Relaxed surfaces of Y2Pd2O7 (Fd-3m)

Miller indices refer to the conventional cell with roughly a = 10.1 Å. A slab's termination, or an adsorbate's site, needn't be the most stable one. Unless it was free, the lattice is the bulk crystal's, which may come from another functional.

A (111) slab (28 O, 8 Pd and 8 Y atoms), relaxed in r2SCAN with the first 19 atoms held:
44
Lattice="7.1707 0 0 -3.5853 6.21 0 0 0 25.546" pbc="T T F"
O 1.793 0.73 11.009
O -0.264 4.293 11.009
O 3.85 4.293 11.009
Pd 0 0 11.525
Pd 3.585 0 11.525
Pd -1.793 3.105 11.525
Y 1.793 3.105 11.525
O -0.264 1.917 12.041
O 3.85 1.917 12.041
O 1.793 5.48 12.041
O -1.793 3.41 13.505
O -3.321 6.057 13.505
O -0.264 6.057 13.505
O 1.793 3.105 13.721
Y 0 2.07 14.452
Y 3.585 2.07 14.452
Pd -1.793 5.175 14.452
Y 1.793 5.175 14.452
O 5.378 1.035 15.184
O -0.234 1.935 7.726
O 3.819 1.935 7.726
O 1.793 5.445 7.726
O -1.793 5.175 7.89
Y 1.793 1.01 8.578
Pd 5.378 1.035 8.593
Y -0.022 4.152 8.578
Y 3.607 4.152 8.578
O 1.793 3.105 9.356
O 3.846 0.151 9.583
O 6.91 0.151 9.583
O 5.378 2.803 9.583
O 1.793 0.741 15.367
O -0.254 4.287 15.367
O 3.84 4.287 15.367
O 0.228 2.202 16.88
O 3.357 2.202 16.88
O 1.793 4.911 16.88
Pd 1.793 0.983 17.343
Pd -0.045 4.166 17.343
Pd 3.63 4.166 17.343
Y 5.378 1.035 17.37
O -1.793 3.427 17.899
O -3.307 6.049 17.899
O -0.279 6.049 17.899

A (110) slab (42 O, 12 Pd and 12 Y atoms), relaxed in r2SCAN:
66
Lattice="7.1707 0 0 0 10.1409 0 0 0 26.056" pbc="T T F"
O 3.591 1.225 7.809
O 7.165 1.225 7.809
Y 5.378 2.221 7.783
Pd 1.793 1.888 7.95
O 4.7 8.907 8.117
O 6.056 8.907 8.117
O 5.378 3.777 9.198
O 1.793 3.38 9.29
O 1.793 9.269 9.291
Pd 3.667 10.124 9.429
Pd 7.089 10.124 9.429
O 1.793 6.268 9.457
O 5.378 6.517 9.543
O 5.378 0.938 9.64
Y 3.607 5.202 9.68
Y 7.149 5.202 9.68
O 0.32 1.3 10.957
O 3.265 1.3 10.957
O 3.852 8.91 10.98
O 6.904 8.91 10.98
Y 1.793 7.771 11.069
Pd 1.793 2.578 11.2
Y 5.378 2.6 11.256
Pd 5.378 7.621 11.254
O 0.229 3.846 11.482
O 3.356 3.846 11.482
O 3.803 6.433 11.567
O 6.953 6.433 11.567
Y 0.016 0.037 13.028
Y 3.57 0.037 13.028
O 5.378 1.352 13.028
O 1.793 1.72 13.028
O 5.378 4.25 13.028
Pd 0.018 5.123 13.028
Pd 3.567 5.123 13.028
O 1.793 5.99 13.028
O 5.378 8.6 13.028
O 1.793 8.906 13.028
O 3.803 6.433 14.489
O 6.953 6.433 14.489
O 0.229 3.846 14.574
O 3.356 3.846 14.574
Y 5.378 2.6 14.8
Pd 5.378 7.621 14.802
Pd 1.793 2.578 14.856
Y 1.793 7.771 14.987
O 0.32 1.3 15.099
O 3.265 1.3 15.099
O 3.852 8.91 15.076
O 6.904 8.91 15.076
O 5.378 0.938 16.416
Y 3.607 5.202 16.376
Y 7.149 5.202 16.376
O 5.378 6.517 16.513
O 1.793 6.268 16.599
Pd 3.667 10.124 16.627
Pd 7.089 10.124 16.627
O 1.793 3.38 16.766
O 1.793 9.269 16.765
O 5.378 3.777 16.858
O 4.7 8.907 17.939
O 6.056 8.907 17.939
Pd 1.793 1.888 18.106
O 3.591 1.225 18.247
O 7.165 1.225 18.247
Y 5.378 2.221 18.273

A (331) slab (70 O, 20 Pd and 20 Y atoms), relaxed in r2SCAN with the first 42 atoms held:
110
Lattice="7.1707 0 0 3.5853 15.6281 0 0 0 26.6937" pbc="T T F"
O 1.793 6.628 11.311
Pd 3.585 5.758 11.516
Pd 7.171 5.758 11.516
Y 5.378 13.572 11.516
Pd 8.963 13.572 11.516
O 5.378 4.888 11.721
O 3.321 12.399 12.064
O 7.435 12.399 12.064
O 1.793 2.42 12.303
O 5.378 2.056 12.389
O 3.85 9.931 12.646
O 6.906 9.931 12.646
Y 3.585 0.823 12.679
Y 7.171 0.823 12.679
O 3.85 7.342 12.713
O 6.906 7.342 12.713
Pd 5.378 8.637 12.679
Y 8.963 8.637 12.679
O 5.378 15.217 12.97
O 8.963 14.853 13.056
O 3.321 4.875 13.295
O 7.435 4.875 13.295
O 5.378 12.386 13.638
Pd 1.793 3.701 13.843
Y 5.378 3.701 13.843
Pd 3.585 11.515 13.843
Pd 7.171 11.515 13.843
O 8.963 10.645 14.048
O 3.321 2.528 14.391
O 7.435 2.528 14.391
O 5.378 8.178 14.629
O 1.793 7.814 14.715
O 3.85 0.061 14.972
O 6.906 0.061 14.972
Y 3.585 6.58 15.006
Y 7.171 6.58 15.006
O 3.321 13.1 15.04
O 7.435 13.1 15.04
Y 5.378 14.394 15.006
Pd 8.963 14.394 15.006
O 5.378 5.346 15.297
O 1.793 4.983 15.382
O 1.793 6.133 7.704
O 5.378 6.445 7.687
O 3.3 14.087 8.018
O 7.456 14.087 8.018
O 3.384 11.584 8.078
O 7.372 11.584 8.078
Y 5.378 12.828 8.092
Y 3.58 4.969 8.196
Y 7.176 4.969 8.196
Pd 8.963 12.77 8.153
O 5.378 3.716 8.284
O 1.793 3.373 8.388
O 3.822 8.885 8.642
O 6.934 8.885 8.642
O 5.378 0.759 9.053
Y 1.792 7.77 9.105
Pd 5.378 7.776 9.154
Pd 7.215 15.57 9.247
Pd 10.712 15.57 9.247
O 5.378 14.74 9.374
O 3.831 6.616 9.762
O 6.925 6.615 9.762
O 5.378 11.962 10.025
O 8.963 12.26 10.018
Y 5.378 2.833 10.243
Y 3.618 10.57 10.171
Y 7.138 10.57 10.172
Pd 1.793 2.893 10.319
O 3.332 4.155 10.348
O 7.424 4.155 10.348
O 3.327 1.575 10.387
O 7.429 1.575 10.387
O 8.963 9.449 10.618
O 5.378 9.093 10.718
O 7.414 14.74 10.989
O 10.512 14.74 10.989
O 3.841 10.635 15.604
O 6.915 10.635 15.604
O 5.378 2.504 15.984
Pd 3.591 1.625 16.199
Pd 7.165 1.625 16.199
Pd 5.378 9.526 16.185
Y 8.963 9.508 16.265
O 1.793 0.763 16.395
O 3.845 8.329 16.695
O 6.911 8.329 16.695
O 8.963 13.85 16.889
O 5.378 13.617 17.012
Pd 1.793 4.41 17.233
Y 5.378 4.432 17.312
O 3.362 5.677 17.258
O 7.394 5.677 17.258
O 3.311 3.205 17.37
O 7.445 3.205 17.37
Y 3.599 12.295 17.391
Y 7.157 12.295 17.391
O 8.963 11.136 17.636
O 5.378 10.839 17.725
O 3.884 0.687 17.929
O 6.873 0.687 17.929
O 8.963 8.089 18.33
Pd 8.963 15.076 18.34
Pd 3.585 7.297 18.378
Pd 7.172 7.297 18.378
Y 5.378 15.203 18.392
O 5.378 6.5 18.667
O 3.424 13.994 18.94
O 7.333 13.994 18.94

A (211) slab (70 O, 20 Pd and 20 Y atoms), relaxed in r2SCAN with the first 40 atoms held:
110
Lattice="7.1707 0 0 0 17.5645 0 0 0 25.65" pbc="T T F"
O 3.85 3.875 10.908
O 6.906 3.875 10.908
O 3.85 17.048 10.908
O 6.906 17.048 10.908
O 1.793 5.339 11.485
O 1.793 9.73 11.485
Y 1.793 2.927 11.79
Pd 5.378 2.927 11.79
O 5.378 9.514 11.79
Pd 1.793 11.71 11.79
Y 5.378 11.71 11.79
O 5.378 13.905 11.79
O 1.793 0.516 12.095
O 1.793 13.69 12.095
O 3.85 1.98 12.672
O 6.906 1.98 12.672
O 3.85 6.371 12.672
O 6.906 6.371 12.672
Pd 0 0 12.825
Pd 3.585 0 12.825
Y 0 8.782 12.825
Y 3.585 8.782 12.825
O 0.264 11.194 12.978
O 3.321 11.194 12.978
O 0.264 15.585 12.978
O 3.321 15.585 12.978
O 5.378 3.875 13.555
O 5.378 17.048 13.555
O 1.793 3.659 13.86
Y 1.793 5.855 13.86
Pd 5.378 5.855 13.86
O 1.793 8.05 13.86
Pd 1.793 14.637 13.86
Y 5.378 14.637 13.86
O 5.378 7.835 14.165
O 5.378 12.226 14.165
O 0.264 0.516 14.742
O 3.321 0.516 14.742
O 0.264 13.69 14.742
O 3.321 13.69 14.742
O 5.378 3.595 7.544
Y 5.378 5.623 7.923
Pd 5.378 14.275 7.887
O 1.793 11.951 8.004
O 1.793 7.612 8.175
O 3.771 0.601 8.55
O 6.985 0.601 8.55
O 3.774 13.595 8.519
O 6.982 13.595 8.519
Y 3.723 2.843 8.824
Y 7.033 2.843 8.824
O 0.123 5.214 8.793
O 3.463 5.214 8.793
Pd 0.086 11.616 8.781
Pd 3.499 11.616 8.781
O 0.217 9.677 8.866
O 3.369 9.677 8.866
O 5.378 15.604 9.417
O 5.378 11.177 9.476
O 1.793 2.317 9.645
Y 1.793 0.014 9.681
Pd 5.378 0.033 9.684
Pd 1.793 8.71 9.66
O 1.793 15.444 9.743
Y 5.378 8.865 9.754
O 5.378 6.457 10.017
O 5.378 1.977 10.061
O 0.266 7.815 10.595
O 3.32 7.815 10.595
O 0.271 12.235 10.641
O 3.314 12.235 10.641
Pd 3.59 5.834 10.714
Pd 7.166 5.834 10.714
Y 0.045 14.722 10.724
Y 3.54 14.722 10.724
Pd 0.028 11.724 14.873
Pd 3.557 11.724 14.873
O 3.852 5.301 15.003
O 6.904 5.301 15.003
O 3.848 9.735 15.038
O 6.908 9.735 15.038
Y 0.092 2.818 15.062
Y 3.493 2.818 15.062
O 1.793 11.113 15.509
O 1.793 15.583 15.58
Pd 1.793 0.001 15.928
Y 1.793 8.832 15.913
Pd 5.378 8.766 15.943
Y 5.378 17.466 15.912
O 5.378 15.225 16.019
O 1.793 1.941 16.225
O 5.378 2.136 16.162
O 1.793 6.383 16.151
O 3.777 7.857 16.72
O 6.979 7.857 16.72
Pd 3.633 5.914 16.824
Pd 7.123 5.914 16.824
O 3.842 12.266 16.8
O 6.914 12.266 16.8
Y 0.206 14.785 16.914
Y 3.379 14.785 16.914
O 0.11 3.963 17.13
O 3.476 3.963 17.13
O 0.153 17.024 17.074
O 3.432 17.024 17.074
Pd 5.378 11.456 17.335
O 5.378 5.627 17.674
O 5.378 9.706 17.695
Y 5.378 3.403 17.872
O 1.793 14.24 18.116
